Relaxed structures from a DFT study of WCl2 adsorbed on Si-terminated tetragonal WSi2(112)

They can include metastable forms and reference structures, such as a clean host or a free molecule. Learned potentials proposed many of the starting structures, and made any amorphous part.

A slab (Cl2Si60W25), relaxed in rev-vdW-DF2 with the first 48 atoms held:
87
Lattice="12.8777 0 0 -3.2607 9.6582 0 0 0 25" pbc="T T F"
Si 3.079 3.092 6
Si 9.518 3.092 6
Si -0.154 6.311 6
Si 6.285 6.311 6
Si 3.051 9.531 6
Si 9.49 9.531 6
Si 5.51 2.3 6.67
Si 11.949 2.3 6.67
Si 2.276 5.519 6.67
Si 8.715 5.519 6.67
Si -0.957 8.739 6.67
Si 5.482 8.739 6.67
W 1.479 1.485 7.322
W 7.918 1.485 7.322
W 4.685 4.705 7.322
W 11.124 4.705 7.322
W 1.451 7.924 7.322
W 7.89 7.924 7.322
Si 3.887 0.671 7.973
Si 10.326 0.671 7.973
Si 0.654 3.89 7.973
Si 7.093 3.89 7.973
Si 3.86 7.109 7.973
Si 10.299 7.109 7.973
Si 3.085 3.098 8.643
Si 9.524 3.098 8.643
Si -0.148 6.317 8.643
Si 6.29 6.317 8.643
Si 3.057 9.537 8.643
Si 9.496 9.537 8.643
W 5.493 2.283 9.294
W 11.932 2.283 9.294
W 2.26 5.503 9.294
W 8.699 5.503 9.294
W -0.973 8.722 9.294
W 5.465 8.722 9.294
Si 1.462 1.468 9.946
Si 7.901 1.468 9.946
Si 4.668 4.688 9.946
Si 11.107 4.688 9.946
Si 1.435 7.907 9.946
Si 7.874 7.907 9.946
Si 3.893 0.676 10.616
Si 10.332 0.676 10.616
Si 0.66 3.896 10.616
Si 7.099 3.896 10.616
Si 3.866 7.115 10.616
Si 10.304 7.115 10.616
W 3.072 3.088 11.271
W 9.512 3.104 11.279
W -0.143 6.302 11.263
W 6.279 6.306 11.253
W 3.055 9.537 11.284
W 9.485 9.521 11.315
Si 5.505 2.3 11.874
Si 11.919 2.304 11.883
Si 2.266 5.517 11.873
Si 8.723 5.508 11.876
Si -0.958 8.719 11.878
Si 5.469 8.736 11.867
Si 7.88 7.892 12.574
Si 1.475 1.47 12.712
Si 4.656 4.68 12.74
Si 7.907 1.463 12.798
Si 11.098 4.683 12.805
Si 1.423 7.895 12.796
W 3.904 0.708 13.178
W 10.342 0.672 13.191
W 0.685 3.914 13.184
W 7.111 3.937 13.191
W 3.875 7.138 13.179
W 10.351 7.127 13.169
Si 3.072 3.067 13.888
Si 9.525 3.063 13.9
Si -0.156 6.294 13.884
Si 6.246 6.309 13.897
Si 3.034 9.515 13.896
Si 9.475 9.448 14.031
Si -0.742 2.211 14.354
Si 5.572 2.354 14.374
Si 2.431 5.486 14.374
Si 8.665 5.657 14.38
Si 5.553 8.697 14.442
Si -0.877 8.771 14.374
W 7.872 7.919 15.138
Cl 5.803 8.63 16.645
Cl 8.988 7.835 17.179

A slab (Cl2Si60W25), relaxed in rev-vdW-DF2 with the first 48 atoms held:
87
Lattice="12.8777 0 0 -3.2607 9.6582 0 0 0 25" pbc="T T F"
Si 3.079 3.092 6
Si 9.518 3.092 6
Si -0.154 6.311 6
Si 6.285 6.311 6
Si 3.051 9.531 6
Si 9.49 9.531 6
Si 5.51 2.3 6.67
Si 11.949 2.3 6.67
Si 2.276 5.519 6.67
Si 8.715 5.519 6.67
Si -0.957 8.739 6.67
Si 5.482 8.739 6.67
W 1.479 1.485 7.322
W 7.918 1.485 7.322
W 4.685 4.705 7.322
W 11.124 4.705 7.322
W 1.451 7.924 7.322
W 7.89 7.924 7.322
Si 3.887 0.671 7.973
Si 10.326 0.671 7.973
Si 0.654 3.89 7.973
Si 7.093 3.89 7.973
Si 3.86 7.109 7.973
Si 10.299 7.109 7.973
Si 3.085 3.098 8.643
Si 9.524 3.098 8.643
Si -0.148 6.317 8.643
Si 6.29 6.317 8.643
Si 3.057 9.537 8.643
Si 9.496 9.537 8.643
W 5.493 2.283 9.294
W 11.932 2.283 9.294
W 2.26 5.503 9.294
W 8.699 5.503 9.294
W -0.973 8.722 9.294
W 5.465 8.722 9.294
Si 1.462 1.468 9.946
Si 7.901 1.468 9.946
Si 4.668 4.688 9.946
Si 11.107 4.688 9.946
Si 1.435 7.907 9.946
Si 7.874 7.907 9.946
Si 3.893 0.676 10.616
Si 10.332 0.676 10.616
Si 0.66 3.896 10.616
Si 7.099 3.896 10.616
Si 3.866 7.115 10.616
Si 10.304 7.115 10.616
W 3.074 3.109 11.273
W 9.511 3.088 11.271
W -0.16 6.304 11.255
W 6.292 6.303 11.263
W 3.042 9.525 11.313
W 9.499 9.529 11.29
Si 5.487 2.309 11.878
Si 11.937 2.294 11.873
Si 2.275 5.506 11.866
Si 8.707 5.524 11.875
Si -0.962 8.736 11.877
Si 5.481 8.712 11.882
Si 1.423 7.913 12.575
Si 7.904 1.476 12.714
Si 11.108 4.665 12.742
Si 1.472 1.452 12.767
Si 4.656 4.691 12.809
Si 7.867 7.889 12.814
W 3.907 0.714 13.17
W 10.338 0.701 13.183
W 0.677 3.903 13.178
W 7.121 3.925 13.181
W 3.868 7.125 13.19
W 10.353 7.132 13.197
Si 9.514 3.041 13.889
Si 3.074 3.069 13.892
Si -0.147 6.261 13.902
Si 6.27 6.299 13.891
Si 9.482 9.497 13.9
Si 2.992 9.498 14.029
Si 5.648 2.286 14.364
Si 12.111 2.254 14.367
Si 8.945 5.419 14.369
Si 2.252 5.567 14.441
Si -0.782 8.671 14.382
Si 5.487 8.809 14.362
W 1.47 7.89 15.138
Cl 2.183 5.825 16.643
Cl 1.409 9.018 17.174

A slab (Cl2Si60W25), relaxed in rev-vdW-DF2 with the first 48 atoms held:
87
Lattice="12.8777 0 0 -3.2607 9.6582 0 0 0 25" pbc="T T F"
Si 3.079 3.092 6
Si 9.518 3.092 6
Si -0.154 6.311 6
Si 6.285 6.311 6
Si 3.051 9.531 6
Si 9.49 9.531 6
Si 5.51 2.3 6.67
Si 11.949 2.3 6.67
Si 2.276 5.519 6.67
Si 8.715 5.519 6.67
Si -0.957 8.739 6.67
Si 5.482 8.739 6.67
W 1.479 1.485 7.322
W 7.918 1.485 7.322
W 4.685 4.705 7.322
W 11.124 4.705 7.322
W 1.451 7.924 7.322
W 7.89 7.924 7.322
Si 3.887 0.671 7.973
Si 10.326 0.671 7.973
Si 0.654 3.89 7.973
Si 7.093 3.89 7.973
Si 3.86 7.109 7.973
Si 10.299 7.109 7.973
Si 3.085 3.098 8.643
Si 9.524 3.098 8.643
Si -0.148 6.317 8.643
Si 6.29 6.317 8.643
Si 3.057 9.537 8.643
Si 9.496 9.537 8.643
W 5.493 2.283 9.294
W 11.932 2.283 9.294
W 2.26 5.503 9.294
W 8.699 5.503 9.294
W -0.973 8.722 9.294
W 5.465 8.722 9.294
Si 1.462 1.468 9.946
Si 7.901 1.468 9.946
Si 4.668 4.688 9.946
Si 11.107 4.688 9.946
Si 1.435 7.907 9.946
Si 7.874 7.907 9.946
Si 3.893 0.676 10.616
Si 10.332 0.676 10.616
Si 0.66 3.896 10.616
Si 7.099 3.896 10.616
Si 3.866 7.115 10.616
Si 10.304 7.115 10.616
W 3.072 3.106 11.272
W 9.511 3.089 11.273
W -0.16 6.304 11.252
W 6.295 6.301 11.258
W 3.045 9.524 11.312
W 9.495 9.534 11.289
Si 5.484 2.306 11.879
Si 11.938 2.3 11.873
Si 2.284 5.506 11.865
Si 8.705 5.523 11.873
Si -0.965 8.736 11.867
Si 5.481 8.716 11.879
Si 1.438 7.905 12.569
Si 7.907 1.471 12.717
Si 11.101 4.67 12.743
Si 1.467 1.459 12.775
Si 4.659 4.68 12.813
Si 7.862 7.889 12.803
W 3.897 0.704 13.184
W 10.337 0.704 13.18
W 0.678 3.914 13.185
W 7.121 3.917 13.182
W 3.905 7.12 13.18
W 10.327 7.142 13.188
Si 3.072 3.06 13.893
Si 9.516 3.05 13.889
Si -0.171 6.283 13.866
Si 6.281 6.289 13.881
Si 9.468 9.497 13.904
Si 2.995 9.453 14.031
Si 5.669 2.244 14.353
Si 12.11 2.259 14.367
Si 8.925 5.439 14.37
Si 2.269 5.603 14.42
Si -0.84 8.704 14.429
Si 5.537 8.775 14.364
W 1.405 7.848 15.053
Cl 2.12 6.042 16.696
Cl -0.412 8.555 16.7
